Relaxed structures from a DFT study of a Ge dangling bond (backed by three O) near the interface of GeO2 on Ge(001)

They can include metastable forms and reference structures, such as a clean host or a free molecule. Learned potentials proposed many of the starting structures, and made any amorphous part.

A reaction's end (ClGe124H6O63, net moment 1 μB), relaxed in r2SCAN:
194
Lattice="11.3532 0 0 0 11.3532 0 0.4811 -0.3806 28.5721" pbc="T T T"
H 4.376 9.278 0.061
O 5.033 4.86 0.175
O 5.793 0.598 0.579
O 3.187 2.83 0.834
O 8.586 8.239 0.801
H 11.162 5.421 1.02
Ge 7.223 1.376 1.319
Ge 2.042 7.426 1.278
Ge 9.774 9.476 1.324
Ge 1.988 1.654 1.441
Ge 10.199 4.35 1.528
Ge 3.879 9.158 1.484
Ge 4.294 4.031 1.552
Ge 7.472 7.112 1.674
Ge 0.211 8.392 2.656
Ge 3.067 11.172 2.7
Ge 8.613 11.192 2.656
Ge 0.197 2.746 2.762
Ge 2.945 5.635 2.764
Ge 5.93 2.784 2.852
Ge 5.747 8.349 2.866
Ge 8.762 5.588 3.03
Ge 10.082 1.263 4.094
Ge 1.537 9.877 4.149
Ge 4.499 1.247 4.165
Ge 1.559 4.195 4.206
Ge 7.196 9.859 4.177
Ge 7.277 4.168 4.327
Ge 4.405 6.907 4.286
Ge 10.233 7.042 4.27
Ge 3.032 2.721 5.539
Ge 8.722 2.687 5.61
Ge 2.971 8.422 5.588
Ge 8.689 8.455 5.57
Ge 0.124 11.251 5.591
Ge 5.824 5.543 5.718
Ge 0.211 5.581 5.697
Ge 5.863 11.251 5.668
Ge 1.579 1.329 6.972
Ge 10.113 4.135 7.041
Ge 7.282 7.025 7.015
Ge 4.411 9.818 7.026
Ge 10.079 9.842 7.048
Ge 7.297 1.306 7.064
Ge 4.407 4.098 7.072
Ge 1.619 7.003 7.082
Ge 2.986 -0.095 8.401
Ge 0.193 2.728 8.446
Ge 8.678 5.579 8.416
Ge 5.851 8.414 8.448
Ge 8.689 -0.104 8.498
Ge 5.858 2.708 8.47
Ge 3.022 5.56 8.489
Ge 0.154 8.408 8.454
Ge 7.272 4.175 9.844
Ge 1.597 9.833 9.836
Ge 4.402 1.294 9.852
Ge 10.136 1.317 9.887
Ge 1.588 4.137 9.899
Ge 4.46 6.984 9.887
Ge 10.081 6.976 9.866
Ge 7.248 9.828 9.9
Ge 8.711 2.786 11.249
Ge 0.206 -0.129 11.28
Ge 5.782 -0.119 11.288
Ge 3.027 2.715 11.307
Ge 5.859 5.547 11.301
Ge 11.501 5.564 11.284
Ge 3.027 8.435 11.262
Ge 8.67 8.391 11.301
Ge 7.208 1.393 12.576
Ge 1.594 7.007 12.639
Ge 1.635 1.254 12.722
Ge 4.431 4.15 12.739
Ge 10.109 4.158 12.745
Ge 7.243 6.97 12.729
Ge 10.137 9.807 12.683
Ge 4.389 9.831 12.774
Ge 8.632 -0.038 13.883
Ge 5.859 2.719 14.149
Ge 11.575 2.681 14.083
Ge 2.971 5.6 14.082
Ge 0.237 8.384 14.13
Ge 8.687 5.602 14.162
Ge 5.787 8.364 14.152
Ge 2.999 -0.119 14.28
Ge 7.324 9.857 15.311
Ge 10.07 1.24 15.368
Ge 1.635 4.115 15.486
Ge 7.268 4.167 15.566
Ge 4.275 7.012 15.62
Ge 10.19 6.959 15.567
Ge 4.531 1.26 15.659
Ge 1.561 9.773 15.734
Ge 9.171 8.937 16.575
Ge 10.889 10.76 16.728
Ge 8.957 2.88 16.774
Ge 3.338 3.033 16.915
Ge 11.367 5.259 16.892
Ge 5.642 5.451 16.884
Ge 6.04 11.12 16.902
O 10.121 4.078 17.32
Ge 2.957 8.394 17.284
O 4.491 4.251 17.53
H 6.926 0.61 17.816
H 0.602 5.632 18.232
O 6.387 6.433 18.174
O 8.406 8.819 18.185
O 8.463 2.153 18.319
O 10.78 0.153 18.351
O 2.506 2.472 18.377
Ge 4.716 9.709 18.383
O 2.103 7.442 18.595
O 3.953 11.068 19.229
O 10.688 7.496 19.341
O 6.728 3.892 19.548
O 5.513 8.733 19.646
Ge 6.357 7.204 19.748
Ge 9.197 8.383 19.678
O 1.098 9.755 19.694
Ge 8.24 3.016 19.811
Ge 0.964 8.015 19.811
Ge 11.051 10.791 19.913
Ge 2.591 2.951 20.054
O 9.614 4.019 20.174
O 3.838 4.145 20.296
O 1.107 3.76 20.453
O 7.961 7.441 20.454
O 9.704 9.833 20.531
Ge 5.499 4.391 20.716
Ge 3.953 0.216 20.889
O 5.632 6.12 20.932
O 11.434 0.743 20.968
O 2.821 1.528 21.035
O 8.04 1.888 21.13
O 5.582 0.685 21.317
Ge 10.945 3.909 21.298
O 1.256 7.603 21.485
O 3.487 10.215 21.876
Ge 6.575 1.889 22.087
O 10.882 5.451 22.067
O 5.885 3.499 22.174
O 10.668 2.775 22.59
O 5.702 8.433 22.584
Ge 11.17 1.109 22.654
Ge 0.427 6.74 22.779
Ge 4.406 9.492 23.164
O 9.95 0.037 23.253
O 3.351 2.774 23.537
O 10.454 7.574 23.618
O 1.206 0.941 23.7
O 7.005 1.471 23.71
O 7.714 6.443 23.704
Ge 6.124 7.194 23.78
O 1.698 6.248 23.881
O 4.676 6.169 23.939
H 4.044 3.237 24.038
O 3.211 8.625 24.093
O 5.006 10.817 24.143
Ge 3.182 6.933 24.537
Ge 6.553 0.068 24.632
Ge 2.077 2.192 24.564
Ge 9.248 6.733 24.608
O 7.909 10.318 24.697
Ge 9.516 -0.261 24.946
O 0.99 3.522 24.869
O 10.053 5.251 25.092
O 6.03 8.238 25.198
O 10.526 9.791 25.548
Cl 5.543 3.789 25.639
O 2.807 1.473 25.984
Ge 11.241 4.295 25.96
O 8.752 7.643 26.036
H 5.88 2.618 26.08
O 6.374 0.709 26.269
O 3.084 6.713 26.272
Ge 7.112 8.036 26.542
O 1.737 10.134 26.527
O 10.371 2.993 26.767
O 11.79 7.706 26.927
Ge 11.54 9.429 26.906
Ge 2.657 0.142 27.084
O 0.862 5.085 27.195
O 6.408 6.656 27.339
Ge 1.737 6.609 27.416
O 6.938 9.5 27.493
O 4.205 10.783 27.49
Ge 5.94 10.957 27.561
O 8.143 4.371 27.667
Ge 9.374 3.225 28.203
O 10.809 9.922 28.421
O 1.783 0.68 28.501
O 8.593 1.664 28.507
Ge 6.974 5.428 28.459

A reaction's end (ClGe124H6O63, net moment 1 μB), relaxed in r2SCAN:
194
Lattice="11.3532 0 0 0 11.3532 0 0.4811 -0.3806 28.5721" pbc="T T T"
H 4.365 9.284 0.063
O 5.033 4.842 0.164
O 5.797 0.565 0.581
O 3.18 2.823 0.838
O 8.593 8.231 0.802
H 11.175 5.407 1.025
Ge 7.218 1.362 1.315
Ge 2.043 7.421 1.278
Ge 9.777 9.472 1.326
Ge 1.989 1.643 1.451
Ge 4.295 4.02 1.547
Ge 10.209 4.339 1.533
Ge 3.878 9.155 1.488
Ge 7.473 7.111 1.676
Ge 0.212 8.386 2.659
Ge 3.069 11.166 2.71
Ge 8.614 11.187 2.657
Ge 0.201 2.738 2.771
Ge 5.931 2.774 2.848
Ge 2.95 5.628 2.761
Ge 5.749 8.348 2.867
Ge 8.766 5.582 3.027
Ge 10.083 1.255 4.098
Ge 4.502 1.242 4.17
Ge 1.564 4.19 4.208
Ge 1.538 9.869 4.154
Ge 7.199 9.855 4.18
Ge 7.279 4.161 4.323
Ge 4.407 6.902 4.285
Ge 10.234 7.035 4.271
Ge 3.035 2.716 5.543
Ge 8.723 2.682 5.611
Ge 2.974 8.415 5.59
Ge 8.691 8.449 5.572
Ge 0.125 11.245 5.596
Ge 5.827 5.537 5.716
Ge 0.214 5.576 5.697
Ge 5.867 11.247 5.672
Ge 1.581 1.324 6.974
Ge 10.115 4.131 7.042
Ge 7.284 7.019 7.016
Ge 4.413 9.813 7.028
Ge 7.299 1.303 7.068
Ge 4.411 4.094 7.074
Ge 1.62 6.998 7.085
Ge 10.08 9.836 7.051
Ge 2.988 -0.099 8.404
Ge 0.194 2.724 8.448
Ge 8.68 5.575 8.418
Ge 5.853 8.409 8.449
Ge 8.691 -0.108 8.501
Ge 5.86 2.705 8.473
Ge 3.024 5.556 8.491
Ge 0.156 8.403 8.457
Ge 7.274 4.172 9.847
Ge 1.599 9.829 9.839
Ge 4.403 1.291 9.854
Ge 10.138 1.313 9.89
Ge 1.589 4.133 9.9
Ge 4.462 6.981 9.89
Ge 10.083 6.972 9.868
Ge 7.25 9.824 9.902
Ge 0.208 -0.132 11.283
Ge 5.783 -0.122 11.289
Ge 3.028 2.712 11.31
Ge 8.714 2.784 11.252
Ge 5.861 5.544 11.303
Ge 11.503 5.56 11.287
Ge 3.028 8.431 11.265
Ge 8.672 8.387 11.304
Ge 7.209 1.391 12.577
Ge 1.595 7.004 12.643
Ge 1.635 1.251 12.725
Ge 4.432 4.148 12.742
Ge 10.111 4.156 12.749
Ge 7.245 6.966 12.733
Ge 10.138 9.804 12.685
Ge 4.391 9.828 12.776
Ge 8.633 -0.04 13.884
Ge 11.577 2.68 14.087
Ge 2.974 5.598 14.088
Ge 0.237 8.38 14.133
Ge 5.86 2.718 14.152
Ge 8.689 5.599 14.166
Ge 5.79 8.362 14.153
Ge 3.001 -0.122 14.281
Ge 7.326 9.856 15.312
Ge 10.07 1.239 15.369
Ge 1.636 4.114 15.493
Ge 7.269 4.164 15.571
Ge 4.279 7.013 15.624
Ge 10.189 6.957 15.574
Ge 4.531 1.259 15.66
Ge 1.563 9.77 15.733
Ge 9.174 8.941 16.577
Ge 10.894 10.762 16.728
Ge 8.956 2.873 16.781
Ge 3.342 3.033 16.919
Ge 11.364 5.255 16.899
Ge 5.647 5.453 16.889
Ge 6.04 11.119 16.901
O 10.12 4.072 17.324
Ge 2.957 8.392 17.286
O 4.498 4.248 17.531
H 6.923 0.609 17.817
H 0.597 5.624 18.242
O 6.393 6.427 18.186
O 8.405 8.834 18.187
O 10.796 0.162 18.349
O 8.462 2.143 18.327
O 2.518 2.475 18.388
Ge 4.713 9.713 18.383
O 2.105 7.431 18.592
O 3.959 11.08 19.23
O 10.685 7.504 19.331
O 6.735 3.885 19.56
O 5.51 8.736 19.645
Ge 9.202 8.401 19.678
O 1.112 9.749 19.675
Ge 8.246 3.007 19.819
Ge 6.366 7.215 19.752
Ge 0.964 8.011 19.803
Ge 11.077 10.797 19.908
Ge 2.61 2.969 20.06
O 9.626 4.003 20.172
O 3.848 4.175 20.293
O 1.123 3.771 20.466
O 7.967 7.463 20.459
O 9.724 9.848 20.528
Ge 5.509 4.403 20.722
Ge 3.961 0.219 20.892
O 5.658 6.129 20.947
O 11.491 0.74 20.962
O 2.87 1.562 21.058
O 8.045 1.886 21.149
O 5.599 0.659 21.331
Ge 10.955 3.905 21.3
O 1.24 7.606 21.482
O 3.474 10.223 21.873
Ge 6.568 1.887 22.086
O 10.869 5.449 22.064
O 5.886 3.499 22.177
Ge 11.223 1.109 22.649
O 10.679 2.762 22.583
O 5.691 8.452 22.582
Ge 0.404 6.747 22.774
O 10.016 0.018 23.238
Ge 4.39 9.5 23.165
O 3.377 2.845 23.586
O 10.423 7.575 23.603
O 1.268 0.967 23.684
O 6.946 1.517 23.747
O 7.689 6.436 23.684
Ge 6.099 7.192 23.763
O 4.633 6.192 23.88
O 1.666 6.266 23.887
H 4.025 3.363 24.092
O 3.189 8.644 24.099
O 4.994 10.831 24.135
Ge 3.16 6.946 24.525
Ge 6.547 0.051 24.634
Ge 2.095 2.226 24.581
Ge 9.222 6.725 24.592
O 7.911 10.311 24.581
Ge 9.509 -0.277 24.91
H 6.41 2.972 24.921
O 0.972 3.532 24.863
O 10.03 5.242 25.073
O 6.009 8.22 25.195
Cl 5.71 3.806 25.621
O 10.485 9.777 25.566
O 2.798 1.514 26.015
Ge 11.223 4.302 25.956
O 8.727 7.622 26.026
O 6.442 0.645 26.276
O 3.08 6.696 26.259
Ge 7.088 8.003 26.54
O 1.712 10.182 26.488
O 10.366 2.992 26.764
O 0.454 7.727 26.915
Ge 11.539 9.446 26.903
Ge 2.663 0.155 27.082
O 0.838 5.1 27.19
O 6.39 6.622 27.335
Ge 1.734 6.613 27.409
O 6.925 9.455 27.504
O 4.207 10.773 27.463
Ge 5.947 10.93 27.559
O 8.176 4.388 27.691
Ge 9.383 3.213 28.211
O 10.821 9.923 28.43
O 1.793 0.655 28.515
O 8.598 1.656 28.512
Ge 6.974 5.416 28.468

A reaction's end (ClGe124H6O63, net moment 1 μB), relaxed in r2SCAN:
194
Lattice="11.3532 0 0 0 11.3532 0 0.4811 -0.3806 28.5721" pbc="T T T"
O 8.135 2.117 0.012
O 4.973 4.831 0.139
H 4.323 9.371 0.104
O 5.779 0.613 0.505
O 3.131 2.838 0.837
O 8.56 8.237 0.795
H 11.127 5.48 1.043
Ge 7.179 1.383 1.307
Ge 2.072 7.466 1.333
Ge 9.738 9.501 1.281
Ge 1.956 1.655 1.471
Ge 4.253 4.029 1.543
Ge 3.867 9.222 1.536
Ge 10.173 4.436 1.626
Ge 7.431 7.139 1.682
Ge 0.189 8.431 2.639
Ge 8.583 11.205 2.643
Ge 0.169 2.776 2.777
Ge 5.897 2.79 2.846
Ge 2.947 5.649 2.784
Ge 3.041 11.212 2.764
Ge 5.732 8.387 2.89
Ge 8.72 5.657 3.092
Ge 10.053 1.279 4.092
Ge 4.484 1.28 4.201
Ge 1.547 4.214 4.22
Ge 1.504 9.893 4.169
Ge 7.19 9.886 4.194
Ge 7.243 4.18 4.332
Ge 4.398 6.925 4.302
Ge 10.217 7.104 4.293
Ge 3.015 2.747 5.564
Ge 8.698 2.702 5.612
Ge 2.951 8.434 5.596
Ge 8.677 8.495 5.601
Ge 0.096 11.274 5.602
Ge 0.192 5.608 5.697
Ge 5.808 5.558 5.735
Ge 5.853 11.272 5.686
Ge 1.561 1.344 6.981
Ge 10.096 4.152 7.037
Ge 7.274 7.04 7.024
Ge 4.396 9.831 7.03
Ge 7.285 1.325 7.08
Ge 4.392 4.119 7.093
Ge 1.603 7.016 7.093
Ge 10.064 9.873 7.075
Ge 2.971 -0.084 8.406
Ge 0.174 2.744 8.448
Ge 8.667 5.591 8.422
Ge 8.674 -0.082 8.52
Ge 5.845 2.724 8.481
Ge 3.005 5.576 8.504
Ge 0.142 8.423 8.463
Ge 5.837 8.425 8.453
Ge 1.589 9.841 9.845
Ge 4.391 1.302 9.855
Ge 10.126 1.334 9.9
Ge 1.573 4.143 9.903
Ge 7.263 4.186 9.853
Ge 4.451 6.994 9.896
Ge 10.073 6.984 9.87
Ge 7.235 9.837 9.906
Ge 0.197 -0.121 11.284
Ge 5.77 -0.113 11.292
Ge 3.014 2.718 11.308
Ge 8.7 2.799 11.259
Ge 5.849 5.553 11.309
Ge 11.49 5.568 11.287
Ge 3.019 8.441 11.269
Ge 8.658 8.395 11.302
Ge 7.197 1.399 12.579
Ge 1.59 7.003 12.639
Ge 1.631 1.253 12.725
Ge 4.419 4.149 12.741
Ge 7.24 6.972 12.735
Ge 10.128 9.808 12.68
Ge 10.103 4.164 12.752
Ge 4.384 9.832 12.778
Ge 8.624 -0.037 13.878
Ge 11.575 2.684 14.08
Ge 2.964 5.596 14.088
Ge 11.583 8.378 14.118
Ge 5.842 2.718 14.153
Ge 8.683 5.603 14.17
Ge 5.784 8.364 14.154
Ge 2.994 -0.126 14.283
Ge 7.321 9.859 15.309
Ge 10.073 1.234 15.354
Ge 1.631 4.108 15.496
Ge 7.257 4.164 15.562
Ge 4.279 7.003 15.619
Ge 10.193 6.959 15.569
Ge 4.523 1.247 15.665
Ge 1.561 9.749 15.721
Ge 9.173 8.94 16.562
Ge 8.945 2.865 16.748
Ge 10.904 10.755 16.705
Ge 3.335 3.019 16.923
Ge 11.355 5.247 16.897
Ge 5.644 5.449 16.894
Ge 6.025 11.098 16.908
O 10.075 4.094 17.294
Ge 2.939 8.35 17.28
O 4.507 4.225 17.518
H 6.896 0.583 17.842
O 6.357 6.429 18.203
O 8.397 8.799 18.164
O 10.887 0.145 18.331
O 8.484 2.13 18.296
H 0.575 5.563 18.257
O 2.517 2.474 18.401
Ge 4.688 9.682 18.379
O 2.097 7.327 18.55
O 3.937 11.068 19.203
O 10.657 7.424 19.32
O 6.802 3.909 19.547
O 1.144 9.616 19.625
Ge 9.205 8.378 19.651
O 5.483 8.723 19.659
Ge 8.299 2.999 19.791
Ge 6.356 7.209 19.774
Ge 0.954 7.886 19.773
Ge 11.163 10.728 19.864
Ge 2.659 2.966 20.071
O 9.704 3.956 20.172
O 3.891 4.188 20.253
O 1.178 3.744 20.541
O 7.962 7.479 20.462
O 9.764 9.832 20.457
Ge 5.553 4.376 20.706
Ge 4.017 0.208 20.864
O 0.362 0.63 20.91
O 5.696 6.099 20.976
O 2.993 1.593 21.089
O 8.084 1.849 21.082
O 5.672 0.603 21.264
Ge 10.988 3.784 21.346
O 1.217 7.44 21.447
O 3.519 10.21 21.838
Ge 6.625 1.837 22.044
O 5.888 3.428 22.14
O 10.908 5.249 22.255
O 10.673 2.539 22.526
O 5.696 8.371 22.549
Ge 11.371 0.946 22.595
Ge 0.394 6.655 22.796
O 10.316 10.981 23.028
Ge 4.443 9.486 23.121
H 8.47 3.878 23.237
O 10.365 7.502 23.533
O 1.384 0.945 23.676
O 7.089 1.427 23.657
O 3.371 2.91 23.664
O 7.672 6.363 23.724
Ge 6.092 7.142 23.76
O 4.627 6.136 23.949
O 1.655 6.301 23.969
O 3.213 8.652 24.034
H 3.87 3.623 24.08
O 5.093 10.8 24.072
O 7.971 10.181 24.414
Ge 3.174 6.987 24.549
Ge 6.662 0.006 24.56
Ge 2.073 2.252 24.621
Ge 9.208 6.696 24.615
Ge 9.645 10.69 24.608
O 0.877 3.495 24.872
O 10.08 5.298 25.203
O 5.995 8.211 25.163
O 10.524 9.484 25.475
Cl 9.764 1.14 25.671
Ge 11.317 4.389 26.048
O 8.677 7.591 26.037
O 2.753 1.572 26.082
O 6.532 0.571 26.205
O 3.158 6.89 26.295
O 1.636 10.248 26.43
Ge 7.036 7.977 26.534
Ge 11.52 9.431 26.899
Ge 2.641 0.157 27.08
O 10.519 3.213 27.054
O 0.497 7.738 27.113
O 1.101 5.129 27.159
O 6.315 6.597 27.308
O 4.206 10.77 27.359
Ge 1.861 6.683 27.478
O 6.882 9.42 27.506
Ge 5.946 10.922 27.498
O 8.089 4.394 27.688
Ge 9.337 3.334 28.338
O 10.701 9.962 28.357
Ge 6.904 5.431 28.478
O 1.807 0.56 28.562

A reaction's end (ClGe124H6O63, net moment 1 μB), relaxed in r2SCAN:
194
Lattice="11.3532 0 0 0 11.3532 0 0.4811 -0.3806 28.5721" pbc="T T T"
O 1.334 0.864 0.004
O 4.963 4.763 0.117
H 4.287 9.393 0.104
O 5.689 0.565 0.47
O 3.111 2.802 0.816
O 8.538 8.2 0.759
H 11.035 5.36 0.94
Ge 2.05 7.442 1.294
Ge 9.729 9.45 1.256
Ge 7.049 1.277 1.363
Ge 1.961 1.608 1.48
Ge 4.206 4.01 1.535
Ge 3.836 9.198 1.538
Ge 10.127 4.359 1.666
Ge 7.407 7.124 1.676
Ge 0.181 8.402 2.624
Ge 8.603 11.166 2.634
Ge 0.169 2.716 2.785
Ge 2.916 5.64 2.775
Ge 3.044 11.185 2.776
Ge 5.848 2.796 2.864
Ge 5.717 8.383 2.874
Ge 8.688 5.644 3.09
Ge 10.036 1.253 4.113
Ge 4.459 1.258 4.225
Ge 1.528 4.198 4.216
Ge 1.486 9.872 4.166
Ge 7.171 9.871 4.193
Ge 7.229 4.162 4.345
Ge 4.386 6.911 4.289
Ge 10.205 7.089 4.284
Ge 3.002 2.747 5.571
Ge 8.692 2.693 5.619
Ge 2.944 8.423 5.587
Ge 8.671 8.489 5.595
Ge 0.096 11.257 5.61
Ge 0.182 5.6 5.695
Ge 5.795 5.556 5.735
Ge 5.852 11.265 5.693
Ge 1.553 1.339 6.992
Ge 10.09 4.149 7.045
Ge 7.264 7.037 7.027
Ge 4.388 9.822 7.031
Ge 7.281 1.32 7.091
Ge 4.38 4.119 7.101
Ge 1.597 7.011 7.091
Ge 10.057 9.862 7.08
Ge 2.973 -0.081 8.409
Ge 8.666 5.599 8.424
Ge 8.678 -0.081 8.525
Ge 0.175 2.747 8.454
Ge 5.844 2.731 8.484
Ge 3.005 5.586 8.508
Ge 0.147 8.426 8.465
Ge 5.836 8.427 8.455
Ge 4.392 1.309 9.86
Ge 10.127 1.34 9.908
Ge 1.574 4.152 9.909
Ge 7.263 4.195 9.857
Ge 4.449 7.005 9.904
Ge 10.077 6.991 9.874
Ge 1.591 9.847 9.85
Ge 7.234 9.842 9.911
Ge 0.204 -0.108 11.289
Ge 5.778 -0.097 11.297
Ge 3.02 2.732 11.312
Ge 8.709 2.817 11.263
Ge 5.852 5.566 11.312
Ge 11.5 5.584 11.294
Ge 8.666 8.407 11.305
Ge 3.027 8.461 11.278
Ge 7.203 1.42 12.584
Ge 1.598 7.021 12.648
Ge 1.636 1.269 12.732
Ge 4.423 4.166 12.749
Ge 7.247 6.985 12.739
Ge 10.133 9.822 12.687
Ge 10.11 4.182 12.76
Ge 4.391 9.853 12.787
Ge 8.632 -0.014 13.88
Ge 11.585 2.708 14.088
Ge 2.976 5.62 14.099
Ge 0.237 8.393 14.125
Ge 5.853 2.742 14.159
Ge 8.693 5.623 14.178
Ge 5.798 8.387 14.154
Ge 3.007 -0.099 14.288
Ge 7.328 9.885 15.312
Ge 10.078 1.259 15.357
Ge 1.639 4.134 15.508
Ge 7.266 4.187 15.575
Ge 4.298 7.034 15.625
Ge 10.198 6.98 15.583
Ge 4.531 1.278 15.674
Ge 1.572 9.773 15.716
Ge 9.182 8.971 16.563
Ge 10.919 10.782 16.7
Ge 8.95 2.883 16.764
Ge 6.033 -0.225 16.912
Ge 3.353 3.057 16.93
Ge 11.359 5.265 16.91
Ge 5.659 5.482 16.908
O 10.087 4.104 17.313
Ge 2.954 8.383 17.276
O 4.519 4.264 17.539
H 6.906 0.605 17.851
O 6.374 6.443 18.235
O 8.398 8.844 18.168
O 10.923 0.184 18.325
O 8.481 2.148 18.319
H 0.576 5.57 18.274
O 2.545 2.515 18.42
Ge 4.692 9.723 18.392
O 2.109 7.337 18.531
O 3.964 -0.244 19.243
O 10.658 7.456 19.302
O 6.798 3.93 19.573
Ge 9.219 8.425 19.645
O 1.174 9.628 19.606
Ge 0.962 7.9 19.743
O 5.489 8.758 19.669
Ge 8.296 3.021 19.808
Ge 6.375 7.256 19.786
Ge 11.205 10.752 19.846
Ge 2.686 3.025 20.079
O 9.708 3.974 20.176
O 3.899 4.264 20.285
O 7.979 7.538 20.477
O 9.801 9.872 20.45
O 1.195 3.782 20.557
Ge 5.566 4.431 20.733
Ge 4.035 0.26 20.897
O 0.434 0.636 20.901
O 5.74 6.15 21.016
O 3.042 1.668 21.113
O 8.086 1.905 21.135
Ge 10.996 3.797 21.341
O 5.686 0.63 21.352
O 1.209 7.449 21.421
O 3.514 10.296 21.904
Ge 6.623 1.899 22.089
O 5.899 3.493 22.176
O 10.893 5.252 22.264
O 10.68 2.534 22.505
O 5.685 8.439 22.532
Ge 11.417 0.959 22.574
Ge 11.729 6.675 22.763
O 10.37 10.982 23.009
Ge 4.447 9.54 23.16
O 10.34 7.52 23.498
O 7.65 6.361 23.644
O 1.423 0.962 23.663
O 7.062 1.516 23.725
O 3.415 2.927 23.709
Ge 6.071 7.144 23.675
O 4.598 6.15 23.859
O 1.631 6.332 23.946
O 3.214 8.682 24.047
H 3.865 3.684 24.103
O 5.106 10.818 24.168
O 7.97 10.231 24.362
Ge 9.174 6.69 24.55
Ge 3.164 7.001 24.509
Ge 6.68 0.059 24.584
Ge 2.083 2.275 24.618
Ge 9.656 10.681 24.561
O 0.852 3.493 24.813
O 10.032 5.279 25.13
O 5.976 8.171 25.115
O 10.451 9.456 25.471
Cl 9.811 1.139 25.636
Ge 11.294 4.409 25.97
O 8.633 7.536 26
O 2.699 1.614 26.118
O 3.163 6.847 26.248
O 6.622 0.548 26.282
O 1.55 10.306 26.354
Ge 6.993 7.918 26.493
Ge 11.492 9.415 26.865
O 10.473 3.247 26.998
O 0.51 7.732 27.033
Ge 2.593 0.156 27.052
O 1.062 5.124 27.1
O 4.161 10.726 27.215
O 6.246 6.571 27.295
Ge 1.86 6.662 27.435
O 6.853 9.371 27.462
Ge 5.877 10.834 27.469
H 7.982 1.498 27.57
O 8.033 4.409 27.622
Ge 9.322 3.435 28.284
O 10.672 9.929 28.329
O 8.421 1.749 28.413
Ge 6.848 5.426 28.476
